Relaxed structures: P-4m2 Ga2AsP(100) [zincblende (110)] on Pnma SrIn2O4(001)

3 cells of Ga2AsP(100) on 2 of SrIn2O4(001), with [011] along [010]; the film is strained by +2.4% and −3.7% in the plane and +0.8% along its normal. The learned potential PET-MAD placed the film on the substrate, for up to three pairs of terminations. DFT then relaxed up to 6 Å on each side of the interface, with the rest of the substrate held and the rest of the film rigid, and the same atoms of each slab alone.

The interface (18 As, 36 Ga, 32 In, 64 O, 18 P and 16 Sr atoms), relaxed in r2SCAN+rVV10:
184
Lattice="6.5497 0 0 0 9.8291 0 0 0 60.48" pbc="T T F"
O 0.82 9.706 7.43
O 4.095 9.706 7.43
O 2.455 2.833 8.036
O 5.73 2.833 8.036
Sr 0.819 7.48 8.172
Sr 4.093 7.48 8.172
In 2.457 0.716 8.412
In 5.732 0.716 8.412
In 0.818 3.998 8.539
In 4.092 3.998 8.539
O 2.455 5.585 8.629
O 5.729 5.585 8.629
O 2.455 8.479 9.641
O 5.73 8.479 9.641
O 0.819 1.156 10.023
O 4.094 1.156 10.023
O 0.818 4.183 10.639
O 4.093 4.183 10.639
In 2.455 5.619 11.011
In 5.73 5.619 11.011
In 0.819 9.052 11.009
In 4.094 9.052 11.009
Sr 2.456 2.369 11.481
Sr 5.731 2.369 11.481
O 0.818 6.918 11.655
O 4.093 6.918 11.655
O 2.456 9.587 12.295
O 5.731 9.587 12.295
O 2.456 4.694 13.004
O 5.731 4.694 13.004
O 0.819 2.033 13.582
O 4.093 2.033 13.582
Sr 2.456 7.315 13.75
Sr 5.731 7.315 13.75
In 2.456 0.687 14.226
In 5.731 0.687 14.226
In 0.819 4.116 14.283
In 4.093 4.116 14.283
O 0.819 9.035 14.646
O 4.093 9.035 14.646
O 0.819 6.108 15.266
O 4.093 6.108 15.266
O 2.456 3.721 15.748
O 5.731 3.721 15.748
O 2.456 0.794 16.368
O 5.731 0.794 16.368
In 2.456 5.713 16.732
In 5.731 5.713 16.732
In 0.819 9.142 16.788
In 4.093 9.142 16.788
Sr 0.819 2.514 17.264
Sr 4.093 2.514 17.264
O 2.456 7.796 17.432
O 5.731 7.796 17.432
O 0.819 5.135 18.01
O 4.093 5.135 18.01
O 0.819 0.22 18.762
O 4.093 0.22 18.762
O 2.456 2.882 19.34
O 5.731 2.882 19.34
Sr 0.819 7.429 19.508
Sr 4.093 7.429 19.508
In 2.456 0.798 20.041
In 5.731 0.798 20.041
In 0.819 4.227 19.984
In 4.093 4.227 19.984
O 2.456 5.708 20.404
O 5.731 5.708 20.404
O 2.456 8.635 21.024
O 5.731 8.635 21.024
O 0.819 1.194 21.506
O 4.093 1.194 21.506
O 0.819 4.121 22.126
O 4.093 4.121 22.126
In 2.456 5.602 22.546
In 5.731 5.602 22.546
In 0.819 9.031 22.489
In 4.093 9.031 22.489
Sr 2.456 2.4 23.022
Sr 5.731 2.4 23.022
O 0.819 6.947 23.19
O 4.093 6.947 23.19
O 2.456 9.609 23.768
O 5.731 9.609 23.768
O 2.459 4.661 24.48
O 5.716 4.693 24.518
O 4.072 2.009 25.125
O 0.801 2.035 25.182
Sr 2.442 7.326 25.193
Sr 5.736 7.317 25.375
In 5.724 0.647 25.748
In 0.823 4.142 25.738
In 2.426 0.657 25.77
In 4.071 4.095 25.777
O 4.038 9.036 26.06
O 0.851 9.064 26.244
O 0.884 6.06 26.734
O 4.022 6.061 26.778
O 2.456 3.714 27.239
O 5.66 3.76 27.256
O 5.612 0.754 27.911
O 2.443 0.643 28.034
In 5.769 5.664 28.239
In 2.455 5.751 28.195
O 5.736 7.705 28.164
In 4.124 9.024 28.157
Sr 0.736 2.474 28.476
In 0.801 8.995 28.538
Sr 3.965 2.504 28.817
O 2.668 7.813 29.15
O 0.881 5.034 29.443
O 4.129 5.046 29.618
P 5.928 9.096 30.94
Ga 3.739 7.93 31.012
Ga 5.894 1.748 31.083
P 3.663 5.567 31.145
P 1.726 2.307 31.195
Ga 1.476 4.633 31.215
Ga 0.315 8.172 32.95
As 2.623 8.925 32.959
Ga 2.648 1.567 33.148
Ga 4.775 4.756 33.125
As 0.417 5.71 33.072
As 4.899 2.35 33.195
Ga 1.535 4.755 35.033
P 3.703 5.646 35.035
Ga 3.707 8.038 34.997
P 5.902 8.898 35.014
Ga 5.96 1.452 35.11
P 1.558 2.353 35.081
Ga 2.574 1.539 37.014
As 4.819 2.368 37.015
Ga 4.757 4.816 37.014
As 0.453 5.644 37.015
Ga 0.391 8.092 37.014
As 2.636 8.921 37.015
Ga 5.926 1.499 38.986
P 1.548 2.371 38.985
Ga 1.56 4.776 38.986
P 3.731 5.647 38.985
Ga 3.743 8.052 38.986
P 5.914 8.924 38.985
Ga 2.574 1.539 40.956
As 4.819 2.368 40.957
Ga 4.757 4.816 40.956
As 0.453 5.644 40.957
Ga 0.391 8.092 40.956
As 2.636 8.921 40.957
Ga 5.926 1.499 42.928
P 1.548 2.371 42.927
Ga 1.56 4.776 42.928
P 3.731 5.647 42.927
Ga 3.743 8.052 42.928
P 5.914 8.924 42.927
Ga 2.574 1.539 44.898
As 4.819 2.368 44.899
Ga 4.757 4.816 44.898
As 0.453 5.644 44.899
Ga 0.391 8.092 44.898
As 2.636 8.921 44.899
Ga 5.926 1.499 46.869
P 1.548 2.371 46.868
Ga 1.56 4.776 46.869
P 3.731 5.647 46.868
Ga 3.743 8.052 46.869
P 5.914 8.924 46.868
Ga 2.6 1.54 48.809
Ga 4.783 4.816 48.809
Ga 0.417 8.093 48.809
As 4.855 2.359 48.868
As 0.489 5.635 48.868
As 2.672 8.911 48.868
P 1.557 2.373 50.771
P 3.74 5.65 50.771
P 5.923 8.926 50.771
Ga 5.93 1.505 50.918
Ga 1.563 4.782 50.918
Ga 3.746 8.058 50.918
Ga 2.93 1.308 52.33
Ga 5.113 4.585 52.33
Ga 0.747 7.861 52.33
As 4.986 2.286 53.065
As 0.62 5.562 53.065
As 2.803 8.839 53.065

The strained slab of P-4m2 Ga2AsP(100) [zincblende (110)] alone (18 As, 36 Ga and 18 P atoms), relaxed in r2SCAN+rVV10:
72
Lattice="6.5497 0 0 0 9.8291 0 0 0 35.84" pbc="T T F"
P 1.608 2.259 6.853
P 3.792 5.536 6.853
P 5.975 8.812 6.853
Ga 6.136 1.258 7.397
Ga 1.77 4.535 7.396
Ga 3.954 7.811 7.397
Ga 2.472 1.551 8.946
Ga 4.655 4.827 8.946
Ga 0.289 8.104 8.946
As 4.729 2.372 8.991
As 0.362 5.648 8.99
As 2.546 8.924 8.991
Ga 5.832 1.466 10.974
P 1.46 2.343 10.958
Ga 1.465 4.742 10.974
P 3.642 5.618 10.958
Ga 3.649 8.018 10.974
P 5.826 8.896 10.958
Ga 2.482 1.532 12.933
As 4.727 2.36 12.934
Ga 4.665 4.808 12.933
As 0.36 5.636 12.934
Ga 0.298 8.084 12.933
As 2.544 8.913 12.934
Ga 5.834 1.492 14.905
P 1.456 2.363 14.904
Ga 1.468 4.768 14.905
P 3.639 5.639 14.904
Ga 3.651 8.044 14.905
P 5.822 8.916 14.904
Ga 2.482 1.532 16.875
As 4.727 2.36 16.876
Ga 4.665 4.808 16.875
As 0.36 5.636 16.876
Ga 0.298 8.084 16.875
As 2.544 8.913 16.876
Ga 5.834 1.492 18.847
P 1.456 2.363 18.846
Ga 1.468 4.768 18.847
P 3.639 5.639 18.846
Ga 3.651 8.044 18.847
P 5.822 8.916 18.846
Ga 2.482 1.532 20.817
As 4.727 2.36 20.818
Ga 4.665 4.808 20.817
As 0.36 5.636 20.818
Ga 0.298 8.084 20.817
As 2.544 8.913 20.818
Ga 5.834 1.492 22.788
P 1.456 2.363 22.787
Ga 1.468 4.768 22.788
P 3.639 5.639 22.787
Ga 3.651 8.044 22.788
P 5.822 8.916 22.787
Ga 2.508 1.532 24.728
Ga 4.691 4.809 24.728
Ga 0.324 8.085 24.728
As 4.763 2.351 24.787
As 0.397 5.627 24.787
As 2.58 8.903 24.787
P 1.464 2.366 26.69
P 3.648 5.642 26.69
P 5.831 8.918 26.69
Ga 5.837 1.498 26.837
Ga 1.471 4.774 26.837
Ga 3.654 8.05 26.837
Ga 2.838 1.3 28.249
Ga 5.021 4.577 28.249
Ga 0.655 7.853 28.249
As 4.894 2.278 28.984
As 0.527 5.555 28.984
As 2.711 8.831 28.984

The interface (18 As, 36 Ga, 32 In, 64 O, 18 P and 16 Sr atoms), relaxed in r2SCAN+rVV10:
184
Lattice="6.5497 0 0 0 9.8291 0 0 0 60.48" pbc="T T F"
O 0.82 9.706 7.422
O 4.095 9.706 7.422
O 2.455 2.833 8.027
O 5.73 2.833 8.027
Sr 0.819 7.48 8.164
Sr 4.093 7.48 8.164
In 2.457 0.716 8.403
In 5.732 0.716 8.403
In 0.818 3.998 8.53
In 4.092 3.998 8.53
O 2.455 5.585 8.621
O 5.729 5.585 8.621
O 2.455 8.479 9.633
O 5.73 8.479 9.633
O 0.819 1.156 10.015
O 4.094 1.156 10.015
O 0.818 4.183 10.63
O 4.093 4.183 10.63
In 2.455 5.619 11.003
In 5.73 5.619 11.003
In 0.819 9.052 11
In 4.094 9.052 11
Sr 2.456 2.369 11.473
Sr 5.731 2.369 11.473
O 0.818 6.918 11.647
O 4.093 6.918 11.647
O 2.456 9.587 12.287
O 5.731 9.587 12.287
O 2.456 4.694 12.996
O 5.731 4.694 12.996
O 0.819 2.033 13.574
O 4.093 2.033 13.574
Sr 2.456 7.315 13.742
Sr 5.731 7.315 13.742
In 2.456 0.687 14.218
In 5.731 0.687 14.218
In 0.819 4.116 14.275
In 4.093 4.116 14.275
O 0.819 9.035 14.638
O 4.093 9.035 14.638
O 0.819 6.108 15.258
O 4.093 6.108 15.258
O 2.456 3.721 15.74
O 5.731 3.721 15.74
O 2.456 0.794 16.36
O 5.731 0.794 16.36
In 2.456 5.713 16.723
In 5.731 5.713 16.723
In 0.819 9.142 16.78
In 4.093 9.142 16.78
Sr 0.819 2.514 17.256
Sr 4.093 2.514 17.256
O 2.456 7.796 17.424
O 5.731 7.796 17.424
O 0.819 5.135 18.002
O 4.093 5.135 18.002
O 0.819 0.22 18.754
O 4.093 0.22 18.754
O 2.456 2.882 19.332
O 5.731 2.882 19.332
Sr 0.819 7.429 19.5
Sr 4.093 7.429 19.5
In 2.456 0.798 20.033
In 5.731 0.798 20.033
In 0.819 4.227 19.976
In 4.093 4.227 19.976
O 2.456 5.708 20.396
O 5.731 5.708 20.396
O 2.456 8.635 21.016
O 5.731 8.635 21.016
O 0.819 1.194 21.498
O 4.093 1.194 21.498
O 0.819 4.121 22.118
O 4.093 4.121 22.118
In 2.456 5.602 22.538
In 5.731 5.602 22.538
In 0.819 9.031 22.481
In 4.093 9.031 22.481
Sr 2.456 2.4 23.014
Sr 5.731 2.4 23.014
O 0.819 6.947 23.182
O 4.093 6.947 23.182
O 2.456 9.609 23.76
O 5.731 9.609 23.76
O 2.472 4.642 24.469
O 5.732 4.64 24.466
O 0.81 2.035 25.148
O 4.092 2.026 25.123
Sr 5.724 7.347 25.299
Sr 2.457 7.353 25.285
In 0.826 4.107 25.691
In 4.11 4.099 25.732
In 2.447 0.672 25.751
In 5.712 0.669 25.761
O 0.8 9.101 26.121
O 4.078 9.102 26.156
O 0.837 5.989 26.658
O 4.116 6.011 26.687
O 2.507 3.693 27.257
O 5.719 3.726 27.285
O 2.41 0.799 27.954
O 5.722 0.811 27.984
In 2.496 5.696 28.108
In 5.825 5.716 28.169
O 2.386 7.724 28.31
O 5.717 7.746 28.319
In 0.789 9.044 28.295
In 4.032 9.029 28.334
Sr 0.826 2.535 28.546
Sr 4.08 2.497 28.711
O 0.949 5.091 29.537
O 4.236 5.155 29.546
Ga 4.159 8.72 30.975
As 3.934 6.092 31.119
As 0.045 9.224 31.052
As 2.192 2.69 31.271
Ga 1.715 5.081 31.268
Ga 0.165 1.608 31.847
Ga 5.163 5.131 33.068
Ga 0.995 8.396 33.128
P 0.781 6.008 33.194
P 3.209 9.174 33.164
Ga 3.159 1.711 33.265
P 5.279 2.716 33.264
Ga 1.889 5.163 35.13
As 4.15 5.966 35.13
As 6.413 9.241 35.132
Ga 6.339 1.857 35.223
As 2.025 2.704 35.169
Ga 4.154 8.417 35.168
Ga 3.102 1.818 37.132
P 5.274 2.69 37.131
Ga 5.286 5.095 37.132
P 0.907 5.966 37.131
Ga 0.919 8.371 37.132
P 3.09 9.242 37.131
Ga 6.3 1.858 39.102
As 1.995 2.687 39.103
Ga 1.933 5.135 39.102
As 4.178 5.963 39.103
Ga 4.116 8.411 39.102
As 6.362 9.239 39.103
Ga 3.102 1.818 41.073
P 5.274 2.69 41.072
Ga 5.286 5.095 41.073
P 0.907 5.966 41.072
Ga 0.919 8.371 41.073
P 3.09 9.242 41.072
Ga 6.3 1.858 43.043
As 1.995 2.687 43.045
Ga 1.933 5.135 43.043
As 4.178 5.963 43.045
Ga 4.116 8.411 43.043
As 6.362 9.239 43.045
Ga 3.102 1.818 45.015
P 5.274 2.69 45.014
Ga 5.286 5.095 45.015
P 0.907 5.966 45.014
Ga 0.919 8.371 45.015
P 3.09 9.242 45.014
Ga 6.3 1.858 46.985
As 1.995 2.687 46.986
Ga 1.933 5.135 46.985
As 4.178 5.963 46.986
Ga 4.116 8.411 46.985
As 6.362 9.239 46.986
Ga 3.103 1.793 48.943
Ga 5.286 5.07 48.943
Ga 0.92 8.346 48.943
P 5.281 2.668 48.956
P 0.915 5.944 48.956
P 3.098 9.221 48.956
As 1.998 2.695 50.925
As 4.181 5.971 50.925
As 6.365 9.247 50.925
Ga 6.298 1.876 50.969
Ga 1.932 5.152 50.969
Ga 4.115 8.429 50.969
Ga 3.398 1.579 52.525
Ga 5.581 4.856 52.525
Ga 1.215 8.132 52.525
P 5.419 2.583 53.064
P 1.052 5.86 53.064
P 3.236 9.136 53.064

The strained slab of P-4m2 Ga2AsP(100) [zincblende (110)] alone (18 As, 36 Ga and 18 P atoms), relaxed in r2SCAN+rVV10:
72
Lattice="6.5497 0 0 0 9.8291 0 0 0 35.84" pbc="T T F"
As 2.144 2.608 6.852
As 4.328 5.885 6.852
As 6.512 9.16 6.851
Ga 0.089 1.631 7.595
Ga 2.272 4.908 7.595
Ga 4.456 8.185 7.594
Ga 3.082 1.816 8.997
Ga 5.264 5.092 8.997
Ga 0.898 8.369 8.996
P 5.263 2.689 9.145
P 0.896 5.966 9.145
P 3.079 9.242 9.145
As 2.013 2.676 11.045
As 4.196 5.952 11.045
As 6.38 9.228 11.045
Ga 6.303 1.857 11.113
Ga 1.936 5.134 11.112
Ga 4.119 8.41 11.112
Ga 3.087 1.814 13.052
P 5.258 2.685 13.051
Ga 5.27 5.09 13.052
P 0.892 5.962 13.051
Ga 0.904 8.366 13.052
P 3.075 9.238 13.051
Ga 6.284 1.854 15.022
As 1.98 2.682 15.023
Ga 1.917 5.13 15.022
As 4.163 5.959 15.023
Ga 4.101 8.406 15.022
As 6.346 9.235 15.023
Ga 3.087 1.814 16.993
P 5.258 2.685 16.992
Ga 5.27 5.09 16.993
P 0.892 5.962 16.992
Ga 0.904 8.366 16.993
P 3.075 9.238 16.992
Ga 6.284 1.854 18.963
As 1.98 2.682 18.965
Ga 1.917 5.13 18.963
As 4.163 5.959 18.965
Ga 4.101 8.406 18.963
As 6.346 9.235 18.965
Ga 3.087 1.814 20.935
P 5.258 2.685 20.934
Ga 5.27 5.09 20.935
P 0.892 5.962 20.934
Ga 0.904 8.366 20.935
P 3.075 9.238 20.934
Ga 6.284 1.854 22.905
As 1.98 2.682 22.906
Ga 1.917 5.13 22.905
As 4.163 5.959 22.906
Ga 4.101 8.406 22.905
As 6.346 9.235 22.906
Ga 3.087 1.789 24.863
P 5.266 2.664 24.876
Ga 5.271 5.065 24.863
P 0.899 5.94 24.876
Ga 0.904 8.342 24.863
P 3.082 9.216 24.876
As 1.983 2.69 26.845
As 4.166 5.966 26.845
As 6.349 9.243 26.845
Ga 6.283 1.871 26.889
Ga 1.917 5.148 26.889
Ga 4.1 8.424 26.889
Ga 3.382 1.575 28.445
Ga 5.566 4.851 28.445
Ga 1.199 8.128 28.445
P 5.403 2.579 28.985
P 1.037 5.855 28.985
P 3.22 9.132 28.985
